Relaxed surfaces of Fe (Pmmm)

Miller indices refer to the conventional cell with roughly a = 2.9 Å, b = 4.0 Å, c = 24.2 Å. A slab's termination, or an adsorbate's site, needn't be the most stable one. Unless it was free, the lattice is the bulk crystal's, which may come from another functional.

A (104) slab (Fe115, net moment 318 μB), relaxed in r2SCAN with the first 54 atoms held:
115
Lattice="4.0894 0 0 0 26.6084 0 0 0 28.1821" pbc="T T F"
Fe 2.045 2.998 11.295
Fe 0 9.747 11.341
Fe 0 23.052 11.341
Fe 2.045 16.497 11.386
Fe 2.045 0.511 11.686
Fe 0 7.305 11.752
Fe 2.045 14.046 11.794
Fe 0 20.662 11.777
Fe 2.045 24.516 12.023
Fe 0 4.858 12.162
Fe 2.045 11.604 12.205
Fe 0 18.297 12.224
Fe 0 2.42 12.575
Fe 2.045 9.155 12.614
Fe 0 15.89 12.652
Fe 0 0.013 13.003
Fe 2.045 6.706 13.022
Fe 0 13.451 13.065
Fe 2.045 20.401 13.204
Fe 2.045 4.263 13.433
Fe 0 11.004 13.475
Fe 2.045 17.798 13.541
Fe 0 24.256 13.45
Fe 2.045 1.812 13.841
Fe 0 8.562 13.886
Fe 2.045 15.311 13.932
Fe 0 21.866 13.886
Fe 2.045 25.934 14.232
Fe 0 6.12 14.298
Fe 2.045 12.861 14.339
Fe 0 19.477 14.323
Fe 2.045 23.331 14.569
Fe 0 3.673 14.707
Fe 2.045 10.418 14.751
Fe 0 17.111 14.77
Fe 0 1.234 15.121
Fe 2.045 7.969 15.159
Fe 0 14.704 15.198
Fe 0 25.435 15.549
Fe 2.045 5.52 15.568
Fe 0 12.266 15.611
Fe 2.045 19.216 15.75
Fe 2.045 3.077 15.979
Fe 0 9.819 16.021
Fe 0 23.07 15.996
Fe 2.045 16.613 16.087
Fe 2.045 0.627 16.387
Fe 0 7.376 16.432
Fe 0 20.681 16.432
Fe 2.045 14.126 16.478
Fe 0 4.934 16.844
Fe 2.045 24.749 16.778
Fe 2.045 11.675 16.885
Fe 0 18.291 16.868
Fe 0 7.625 7.122
Fe 0 5.142 7.475
Fe 0 2.681 7.871
Fe 2.045 9.221 7.997
Fe 2.045 6.728 8.246
Fe 0 0.232 8.271
Fe 2.045 20.499 8.54
Fe 0 24.377 8.578
Fe 2.045 4.254 8.68
Fe 0 11.032 8.824
Fe 2.045 17.934 8.871
Fe 2.045 1.803 9.079
Fe 0 8.591 9.206
Fe 0 21.947 9.225
Fe 2.045 15.408 9.253
Fe 2.045 25.981 9.458
Fe 0 6.126 9.598
Fe 2.045 12.852 9.641
Fe 0 19.493 9.61
Fe 2.045 23.576 9.722
Fe 0 3.674 10.004
Fe 2.045 10.412 10.058
Fe 0 17.037 10.058
Fe 0 1.222 10.411
Fe 2.045 7.932 10.473
Fe 0 14.607 10.452
Fe 2.045 21.408 10.706
Fe 0 25.399 10.788
Fe 2.045 5.473 10.872
Fe 0 12.204 10.917
Fe 2.045 18.946 10.994
Fe 2.045 22.319 17.074
Fe 0 2.475 17.269
Fe 2.045 9.204 17.31
Fe 0 15.892 17.357
Fe 0 0.072 17.739
Fe 2.045 6.746 17.71
Fe 0 13.457 17.765
Fe 2.045 20.15 18.031
Fe 2.045 4.261 18.127
Fe 0 11.008 18.178
Fe 0 24.24 18.162
Fe 2.045 17.756 18.283
Fe 2.045 1.806 18.542
Fe 0 21.79 18.55
Fe 0 8.553 18.584
Fe 2.045 15.33 18.686
Fe 2.045 25.842 18.918
Fe 0 6.087 18.978
Fe 2.045 12.885 19.097
Fe 0 19.338 19.132
Fe 2.045 23.255 19.23
Fe 0 3.643 19.359
Fe 2.045 10.431 19.501
Fe 0 16.903 19.488
Fe 2.045 7.957 19.937
Fe 0 14.457 19.893
Fe 2.045 5.463 20.185
Fe 0 12.008 20.313
Fe 0 9.545 20.703
Fe 0 7.061 21.059

A (107) slab (Fe115, net moment 318.7 μB), relaxed in r2SCAN with the first 43 atoms held:
115
Lattice="4.0894 0 0 0 31.1169 0 0 0 25.0246" pbc="T T F"
Fe 0 15.366 10.536
Fe 2.045 2.085 10.58
Fe 0 17.839 10.74
Fe 2.045 4.591 10.812
Fe 0 20.304 10.937
Fe 2.045 7.067 11.018
Fe 0 22.742 11.113
Fe 2.045 9.536 11.219
Fe 0 25.145 11.26
Fe 2.045 12.01 11.424
Fe 0 27.569 11.424
Fe 2.045 14.484 11.629
Fe 0 29.992 11.587
Fe 0 1.278 11.734
Fe 2.045 16.954 11.83
Fe 0 3.717 11.91
Fe 2.045 19.429 12.036
Fe 0 6.182 12.108
Fe 0 8.655 12.312
Fe 2.045 21.936 12.267
Fe 2.045 28.821 12.445
Fe 0 11.123 12.512
Fe 2.045 24.542 12.58
Fe 0 13.592 12.713
Fe 2.045 0.31 12.757
Fe 0 16.064 12.917
Fe 2.045 2.817 12.989
Fe 0 18.53 13.114
Fe 2.045 5.293 13.195
Fe 0 20.968 13.29
Fe 2.045 7.762 13.396
Fe 0 23.371 13.437
Fe 2.045 10.236 13.601
Fe 0 25.794 13.601
Fe 2.045 12.71 13.806
Fe 0 28.218 13.764
Fe 0 30.621 13.911
Fe 2.045 15.179 14.007
Fe 0 1.942 14.087
Fe 2.045 17.655 14.213
Fe 0 4.408 14.285
Fe 2.045 20.162 14.444
Fe 0 6.88 14.489
Fe 0 0.101 7.153
Fe 0 2.494 7.233
Fe 0 5.021 7.405
Fe 2.045 18.229 7.399
Fe 2.045 20.757 7.533
Fe 0 7.493 7.611
Fe 0 9.959 7.812
Fe 2.045 23.257 7.76
Fe 0 12.418 8.013
Fe 2.045 25.795 8.071
Fe 2.045 1.351 8.188
Fe 0 14.859 8.208
Fe 2.045 3.888 8.365
Fe 0 17.266 8.419
Fe 0 19.652 8.503
Fe 2.045 6.37 8.575
Fe 0 22.095 8.698
Fe 2.045 8.84 8.776
Fe 0 24.552 8.87
Fe 2.045 11.303 8.975
Fe 0 26.982 9.104
Fe 0 29.479 9.077
Fe 2.045 13.769 9.187
Fe 2.045 16.256 9.328
Fe 0 0.698 9.399
Fe 0 3.09 9.521
Fe 0 5.527 9.719
Fe 2.045 18.768 9.659
Fe 0 7.99 9.924
Fe 2.045 21.235 9.854
Fe 2.045 28.4 9.974
Fe 0 10.453 10.127
Fe 2.045 23.674 10.082
Fe 0 12.92 10.326
Fe 2.045 30.773 10.311
Fe 2.045 26.099 10.417
Fe 2.045 27.254 14.602
Fe 0 9.338 14.703
Fe 2.045 22.581 14.726
Fe 0 11.794 14.901
Fe 2.045 29.683 14.94
Fe 2.045 24.943 15.045
Fe 0 14.263 15.101
Fe 2.045 1.014 15.169
Fe 0 16.718 15.304
Fe 2.045 3.474 15.378
Fe 0 19.153 15.487
Fe 2.045 5.94 15.567
Fe 0 21.523 15.655
Fe 2.045 8.458 15.902
Fe 0 26.366 15.916
Fe 2.045 10.95 16.044
Fe 0 23.878 15.963
Fe 0 28.806 16.15
Fe 0 0.155 16.332
Fe 2.045 13.42 16.252
Fe 2.045 15.89 16.449
Fe 0 2.607 16.523
Fe 0 5.056 16.717
Fe 2.045 18.365 16.663
Fe 0 7.445 16.804
Fe 2.045 20.865 16.791
Fe 2.045 27.55 16.945
Fe 0 9.858 17.023
Fe 0 12.31 17.211
Fe 2.045 30.09 17.262
Fe 0 14.784 17.415
Fe 2.045 1.479 17.485
Fe 0 17.271 17.611
Fe 2.045 3.972 17.694
Fe 0 19.75 17.732
Fe 2.045 6.492 17.828

A (011) slab (Fe69, net moment 189.4 μB), relaxed in r2SCAN with the first 25 atoms held:
69
Lattice="2.8083 0 0 0 24.4652 0 0 0 26.3066" pbc="T T F"
Fe 1.404 15.269 11.102
Fe 0 2.618 11.173
Fe 0 13.258 11.443
Fe 0 23.897 11.713
Fe 1.404 11.246 11.784
Fe 0 9.23 12.126
Fe 1.404 21.711 12.084
Fe 0 19.651 12.433
Fe 1.404 7.222 12.466
Fe 0 5.249 12.801
Fe 1.404 17.631 12.775
Fe 1.404 3.321 13.128
Fe 0 15.619 13.117
Fe 0 1.367 13.459
Fe 1.404 13.6 13.459
Fe 0 11.581 13.801
Fe 1.404 23.878 13.79
Fe 1.404 9.569 14.142
Fe 0 21.95 14.117
Fe 0 7.548 14.485
Fe 1.404 19.977 14.452
Fe 1.404 5.489 14.834
Fe 0 17.97 14.792
Fe 1.404 15.953 15.134
Fe 0 3.302 15.205
Fe 1.404 14.663 7.199
Fe 0 12.642 7.442
Fe 1.404 10.605 7.77
Fe 0 22.999 7.857
Fe 0 8.604 8.134
Fe 1.404 20.961 8.089
Fe 0 18.937 8.404
Fe 1.404 6.601 8.471
Fe 1.404 16.918 8.698
Fe 0 4.618 8.811
Fe 1.404 2.657 9.058
Fe 0 14.932 9.114
Fe 1.404 12.919 9.439
Fe 0 0.701 9.493
Fe 0 10.915 9.768
Fe 1.404 23.206 9.77
Fe 1.404 8.904 10.121
Fe 0 21.247 10.096
Fe 1.404 19.268 10.413
Fe 0 6.88 10.458
Fe 0 17.272 10.748
Fe 1.404 4.811 10.806
Fe 0 13.948 15.479
Fe 0 0.056 15.8
Fe 1.404 11.935 15.812
Fe 0 9.922 16.148
Fe 1.404 22.36 16.126
Fe 1.404 7.916 16.488
Fe 0 20.31 16.455
Fe 0 5.937 16.818
Fe 1.404 18.288 16.777
Fe 1.404 3.978 17.151
Fe 0 16.295 17.181
Fe 0 2.01 17.418
Fe 1.404 14.273 17.481
Fe 0 12.264 17.797
Fe 1.404 0.053 17.897
Fe 1.404 10.262 18.138
Fe 0 22.551 18.128
Fe 0 8.262 18.481
Fe 1.404 20.54 18.452
Fe 0 18.527 18.695
Fe 1.404 6.236 18.823
Fe 0 4.193 19.06

A (106) slab (Fe115, net moment 318.5 μB), relaxed in r2SCAN with the first 46 atoms held:
115
Lattice="4.0894 0 0 0 29.4234 0 0 0 25.5321" pbc="T T F"
Fe 0 0.011 10.583
Fe 0 2.456 10.578
Fe 0 4.929 10.593
Fe 0 7.41 10.613
Fe 0 9.887 10.63
Fe 0 12.364 10.647
Fe 0 22.17 10.646
Fe 0 24.599 10.63
Fe 0 27.028 10.614
Fe 0 14.845 10.668
Fe 0 17.318 10.682
Fe 0 19.763 10.678
Fe 2.045 25.923 11.555
Fe 2.045 1.639 11.72
Fe 2.045 4.123 11.742
Fe 2.045 28.546 11.674
Fe 2.045 6.6 11.76
Fe 2.045 9.083 11.781
Fe 2.045 11.566 11.803
Fe 2.045 14.043 11.82
Fe 2.045 16.527 11.843
Fe 2.045 19.044 11.888
Fe 2.045 21.666 12.007
Fe 0 0.848 12.88
Fe 0 3.321 12.895
Fe 0 5.802 12.915
Fe 0 8.279 12.932
Fe 0 10.755 12.95
Fe 0 20.562 12.948
Fe 0 22.991 12.932
Fe 0 25.419 12.916
Fe 0 27.827 12.885
Fe 0 13.237 12.97
Fe 0 15.71 12.985
Fe 0 18.154 12.98
Fe 2.045 24.315 13.858
Fe 2.045 0.031 14.022
Fe 2.045 2.515 14.044
Fe 2.045 26.937 13.977
Fe 2.045 4.992 14.062
Fe 2.045 7.475 14.083
Fe 2.045 9.957 14.105
Fe 2.045 12.435 14.123
Fe 2.045 14.919 14.145
Fe 2.045 17.436 14.19
Fe 2.045 20.058 14.309
Fe 2.045 2.605 7.211
Fe 2.045 5.112 7.15
Fe 2.045 7.601 7.184
Fe 2.045 10.092 7.2
Fe 2.045 12.575 7.217
Fe 2.045 15.061 7.243
Fe 2.045 17.553 7.258
Fe 2.045 20.058 7.295
Fe 2.045 22.61 7.43
Fe 0 4.134 8.216
Fe 0 6.584 8.235
Fe 0 9.046 8.246
Fe 0 26.357 8.206
Fe 0 1.755 8.313
Fe 0 11.518 8.269
Fe 0 13.995 8.286
Fe 0 16.471 8.302
Fe 0 18.942 8.317
Fe 0 21.421 8.315
Fe 0 28.779 8.282
Fe 0 23.874 8.367
Fe 2.045 25.376 9.146
Fe 2.045 0.807 9.29
Fe 2.045 27.771 9.322
Fe 2.045 3.324 9.426
Fe 2.045 5.794 9.428
Fe 2.045 8.261 9.452
Fe 2.045 10.737 9.473
Fe 2.045 13.214 9.491
Fe 2.045 15.691 9.513
Fe 2.045 18.167 9.534
Fe 2.045 20.628 9.582
Fe 2.045 23.088 9.739
Fe 0 1.7 15.204
Fe 0 4.169 15.224
Fe 0 6.639 15.242
Fe 0 21.461 15.199
Fe 0 23.858 15.224
Fe 0 26.239 15.202
Fe 0 28.664 15.194
Fe 0 9.113 15.259
Fe 0 11.588 15.279
Fe 0 14.062 15.297
Fe 0 16.539 15.319
Fe 0 19.012 15.351
Fe 2.045 23.008 16.326
Fe 2.045 0.939 16.414
Fe 2.045 3.401 16.43
Fe 2.045 5.867 16.444
Fe 2.045 25.453 16.384
Fe 2.045 27.907 16.399
Fe 2.045 8.336 16.465
Fe 2.045 10.806 16.485
Fe 2.045 13.277 16.503
Fe 2.045 15.745 16.526
Fe 2.045 18.198 16.563
Fe 2.045 20.622 16.667
Fe 0 2.37 17.479
Fe 0 4.827 17.496
Fe 0 7.29 17.515
Fe 0 9.757 17.534
Fe 0 22.064 17.481
Fe 0 24.502 17.485
Fe 0 26.91 17.462
Fe 0 29.352 17.473
Fe 0 12.223 17.556
Fe 0 14.69 17.571
Fe 0 17.152 17.602
Fe 0 19.601 17.683

A (012) slab (Fe69, net moment 190.1 μB), relaxed in r2SCAN with the first 26 atoms held:
69
Lattice="2.8083 0 0 0 25.4699 0 0 0 25.269" pbc="T T F"
Fe 0 3.5 10.453
Fe 1.404 21.159 10.943
Fe 1.404 8.251 11.002
Fe 1.404 14.705 10.972
Fe 0 0.44 11.491
Fe 0 6.355 11.644
Fe 0 12.766 11.63
Fe 0 19.231 11.597
Fe 1.404 23.809 12.203
Fe 1.404 4.503 12.272
Fe 1.404 10.833 12.285
Fe 1.404 17.293 12.253
Fe 0 2.626 12.909
Fe 0 8.892 12.943
Fe 0 15.361 12.909
Fe 0 21.831 12.874
Fe 1.404 0.749 13.545
Fe 1.404 19.89 13.532
Fe 1.404 6.914 13.614
Fe 1.404 13.429 13.564
Fe 0 11.492 14.221
Fe 0 17.957 14.188
Fe 0 24.367 14.173
Fe 0 4.813 14.326
Fe 1.404 16.018 14.845
Fe 1.404 22.472 14.816
Fe 1.404 7.096 7.238
Fe 1.404 13.476 7.225
Fe 1.404 19.928 7.199
Fe 0 17.953 7.73
Fe 0 5.156 7.783
Fe 0 11.505 7.76
Fe 0 24.44 7.792
Fe 1.404 3.226 8.349
Fe 1.404 15.966 8.336
Fe 1.404 22.428 8.296
Fe 1.404 9.522 8.369
Fe 0 20.499 9.03
Fe 0 1.359 9.102
Fe 0 7.604 9.098
Fe 0 14.053 9.061
Fe 1.404 5.606 9.747
Fe 1.404 12.107 9.695
Fe 1.404 18.558 9.663
Fe 1.404 24.922 9.659
Fe 0 10.178 10.332
Fe 0 16.632 10.298
Fe 0 23.049 10.288
Fe 1.404 9.572 14.889
Fe 0 1.705 15.421
Fe 0 7.666 15.518
Fe 0 14.097 15.496
Fe 0 20.549 15.463
Fe 1.404 5.771 16.145
Fe 1.404 12.154 16.129
Fe 1.404 18.603 16.098
Fe 1.404 25.079 16.061
Fe 0 3.863 16.742
Fe 0 16.689 16.81
Fe 0 23.135 16.785
Fe 0 10.249 16.857
Fe 1.404 14.706 17.428
Fe 1.404 21.16 17.396
Fe 1.404 1.948 17.5
Fe 1.404 8.266 17.458
Fe 0 19.189 17.929
Fe 0 0.001 17.971
Fe 0 6.28 17.993
Fe 0 12.734 17.964

A (013) slab (Fe69, net moment 192 μB), relaxed in r2SCAN with the first 23 atoms held:
69
Lattice="2.8083 0 0 0 27.0617 0 0 0 24.3802" pbc="T T F"
Fe 1.404 20.883 10.722
Fe 0 25.406 10.715
Fe 0 7.217 10.79
Fe 1.404 11.741 10.783
Fe 0 16.312 10.753
Fe 0 1.341 11.485
Fe 0 19.064 11.647
Fe 1.404 23.622 11.622
Fe 1.404 5.474 11.677
Fe 0 9.914 11.713
Fe 1.404 14.493 11.677
Fe 0 21.807 12.545
Fe 1.404 26.426 12.491
Fe 0 3.708 12.575
Fe 0 12.67 12.605
Fe 1.404 17.239 12.575
Fe 1.404 8.052 12.66
Fe 0 24.563 13.438
Fe 1.404 1.941 13.474
Fe 1.404 10.855 13.528
Fe 0 15.414 13.503
Fe 1.404 19.984 13.473
Fe 0 6.075 13.665
Fe 0 23.684 7.142
Fe 0 5.587 7.199
Fe 1.404 10.009 7.224
Fe 0 14.571 7.199
Fe 1.404 19.129 7.171
Fe 1.404 3.717 7.931
Fe 1.404 21.779 7.926
Fe 0 8.102 8.008
Fe 1.404 12.662 7.982
Fe 0 17.22 7.955
Fe 0 26.386 8.001
Fe 0 1.922 8.934
Fe 1.404 15.394 8.94
Fe 0 19.957 8.911
Fe 1.404 24.52 8.88
Fe 1.404 6.25 9.025
Fe 0 10.836 8.966
Fe 1.404 0.125 9.792
Fe 0 13.555 9.848
Fe 1.404 18.122 9.819
Fe 0 22.684 9.788
Fe 1.404 9.005 9.874
Fe 0 4.256 9.954
Fe 0 0.202 14.366
Fe 1.404 13.611 14.437
Fe 0 18.174 14.406
Fe 1.404 22.745 14.376
Fe 0 9.059 14.451
Fe 0 3.143 15.142
Fe 0 11.783 15.34
Fe 1.404 16.339 15.313
Fe 0 20.905 15.283
Fe 1.404 25.457 15.265
Fe 1.404 7.275 15.362
Fe 1.404 1.176 16.179
Fe 0 5.438 16.205
Fe 0 23.639 16.246
Fe 1.404 9.968 16.322
Fe 0 14.516 16.301
Fe 1.404 19.077 16.268
Fe 1.404 21.725 17.025
Fe 0 26.329 17
Fe 1.404 3.611 17.109
Fe 0 8.06 17.123
Fe 1.404 12.606 17.083
Fe 0 17.166 17.053

A (103) slab (Fe92, net moment 257.3 μB), relaxed in r2SCAN with the first 46 atoms held:
92
Lattice="4.0894 0 0 0 25.55 0 0 0 26.7851" pbc="T T F"
Fe 0 1.865 11.041
Fe 2.045 6.137 11.046
Fe 0 10.46 11.068
Fe 2.045 14.783 11.091
Fe 0 19.055 11.096
Fe 2.045 3.74 11.696
Fe 0 8.071 11.721
Fe 2.045 12.393 11.744
Fe 0 25.106 11.722
Fe 0 16.702 11.761
Fe 2.045 21.247 11.861
Fe 2.045 1.304 12.333
Fe 0 5.677 12.372
Fe 2.045 9.997 12.394
Fe 0 14.317 12.416
Fe 0 22.772 12.394
Fe 2.045 18.69 12.456
Fe 2.045 24.297 12.927
Fe 0 3.292 13.027
Fe 2.045 7.601 13.045
Fe 0 11.923 13.067
Fe 2.045 16.254 13.092
Fe 0 20.438 13.066
Fe 0 0.939 13.692
Fe 2.045 5.211 13.697
Fe 0 9.534 13.72
Fe 2.045 13.857 13.742
Fe 0 18.129 13.747
Fe 2.045 2.814 14.347
Fe 0 7.145 14.373
Fe 2.045 11.467 14.395
Fe 0 15.776 14.413
Fe 0 24.18 14.373
Fe 2.045 20.321 14.513
Fe 2.045 0.378 14.984
Fe 0 4.751 15.024
Fe 2.045 9.071 15.045
Fe 0 21.846 15.045
Fe 0 13.391 15.067
Fe 2.045 17.764 15.107
Fe 2.045 23.371 15.578
Fe 0 2.366 15.678
Fe 2.045 6.675 15.696
Fe 0 10.997 15.718
Fe 2.045 15.328 15.744
Fe 0 19.512 15.717
Fe 0 7.897 7.076
Fe 0 5.477 7.68
Fe 2.045 9.551 7.789
Fe 0 3.081 8.316
Fe 2.045 7.122 8.291
Fe 0 11.436 8.457
Fe 0 0.711 8.976
Fe 2.045 4.717 8.975
Fe 0 9.07 9.057
Fe 2.045 13.348 9.137
Fe 0 23.871 9.529
Fe 2.045 2.337 9.624
Fe 0 6.666 9.705
Fe 2.045 10.97 9.72
Fe 0 15.26 9.818
Fe 2.045 19.899 9.935
Fe 2.045 25.539 10.255
Fe 0 4.27 10.35
Fe 2.045 8.551 10.39
Fe 0 12.882 10.386
Fe 0 21.482 10.372
Fe 2.045 17.213 10.48
Fe 2.045 23.228 10.706
Fe 2.045 4.261 16.339
Fe 0 8.574 16.399
Fe 2.045 12.903 16.4
Fe 0 17.158 16.448
Fe 0 25.526 16.413
Fe 2.045 21.379 16.737
Fe 2.045 1.663 16.961
Fe 0 6.184 16.972
Fe 2.045 10.481 17.067
Fe 0 14.772 17.092
Fe 0 23.097 17.082
Fe 2.045 19.061 17.204
Fe 2.045 24.653 17.558
Fe 2.045 8.098 17.65
Fe 0 12.371 17.733
Fe 2.045 16.7 17.832
Fe 0 20.708 17.909
Fe 0 10.007 18.334
Fe 2.045 14.305 18.509
Fe 0 18.328 18.504
Fe 2.045 11.877 19.006
Fe 0 15.942 19.121
Fe 0 13.524 19.725

A (108) slab (Fe115, net moment 319.2 μB), relaxed in r2SCAN with the first 41 atoms held:
115
Lattice="4.0894 0 0 0 32.963 0 0 0 24.415" pbc="T T F"
Fe 0 7.75 10.45
Fe 2.045 16.066 10.521
Fe 0 24.34 10.551
Fe 2.045 1.848 10.71
Fe 0 10.203 10.817
Fe 2.045 18.516 10.884
Fe 0 26.728 10.857
Fe 2.045 4.334 11.107
Fe 0 12.653 11.18
Fe 0 29.135 11.18
Fe 2.045 20.973 11.253
Fe 2.045 6.791 11.476
Fe 0 15.103 11.543
Fe 0 31.542 11.503
Fe 2.045 23.459 11.65
Fe 0 0.967 11.809
Fe 2.045 9.241 11.839
Fe 0 17.557 11.91
Fe 0 3.389 12.145
Fe 2.045 26.039 12.134
Fe 2.045 11.696 12.207
Fe 0 20.004 12.27
Fe 2.045 30.317 12.281
Fe 0 5.836 12.505
Fe 2.045 14.152 12.576
Fe 0 22.426 12.606
Fe 2.045 32.897 12.765
Fe 0 8.289 12.872
Fe 2.045 16.602 12.939
Fe 0 24.814 12.912
Fe 2.045 2.42 13.162
Fe 0 10.739 13.235
Fe 0 27.221 13.235
Fe 2.045 19.059 13.308
Fe 2.045 4.877 13.531
Fe 0 13.189 13.598
Fe 0 29.628 13.558
Fe 2.045 21.545 13.705
Fe 2.045 7.327 13.894
Fe 0 32.016 13.864
Fe 0 15.643 13.965
Fe 0 0.08 7.165
Fe 2.045 25.079 7.292
Fe 0 2.459 7.391
Fe 2.045 10.755 7.504
Fe 0 19.043 7.569
Fe 0 4.953 7.722
Fe 2.045 27.547 7.699
Fe 2.045 13.245 7.792
Fe 0 21.493 7.821
Fe 0 7.375 8.087
Fe 2.045 15.676 8.154
Fe 0 23.898 8.191
Fe 2.045 1.255 8.274
Fe 0 26.292 8.437
Fe 0 9.762 8.46
Fe 2.045 18.067 8.529
Fe 2.045 3.77 8.604
Fe 0 12.136 8.698
Fe 2.045 20.445 8.762
Fe 0 28.697 8.823
Fe 2.045 6.227 8.982
Fe 0 31.188 8.965
Fe 0 14.561 9.058
Fe 2.045 22.894 9.087
Fe 2.045 8.7 9.289
Fe 0 0.533 9.441
Fe 0 17.019 9.369
Fe 2.045 25.331 9.596
Fe 0 2.911 9.721
Fe 2.045 11.193 9.797
Fe 2.045 30.058 9.797
Fe 0 19.502 9.859
Fe 0 5.33 10.074
Fe 2.045 13.643 10.148
Fe 2.045 27.729 10.059
Fe 0 21.933 10.193
Fe 2.045 32.402 10.285
Fe 2.045 23.941 14.134
Fe 0 1.462 14.22
Fe 2.045 9.764 14.273
Fe 0 18.058 14.333
Fe 2.045 28.604 14.344
Fe 0 3.891 14.572
Fe 2.045 12.205 14.62
Fe 2.045 26.267 14.617
Fe 0 20.474 14.673
Fe 2.045 31.016 14.815
Fe 0 6.339 14.919
Fe 0 22.827 14.997
Fe 2.045 14.702 15.119
Fe 2.045 0.502 15.34
Fe 0 8.815 15.414
Fe 2.045 17.177 15.434
Fe 0 25.146 15.482
Fe 0 27.631 15.586
Fe 2.045 2.966 15.656
Fe 0 11.269 15.714
Fe 2.045 19.635 15.814
Fe 2.045 5.399 16.01
Fe 0 13.648 15.954
Fe 0 30.041 15.972
Fe 2.045 22.121 16.1
Fe 0 32.425 16.217
Fe 2.045 7.786 16.263
Fe 0 16.042 16.333
Fe 0 1.864 16.573
Fe 2.045 10.193 16.639
Fe 0 18.486 16.68
Fe 2.045 28.779 16.705
Fe 0 4.292 16.922
Fe 2.045 12.654 16.91
Fe 0 20.954 16.951
Fe 2.045 31.255 17.117
Fe 0 6.776 17.214
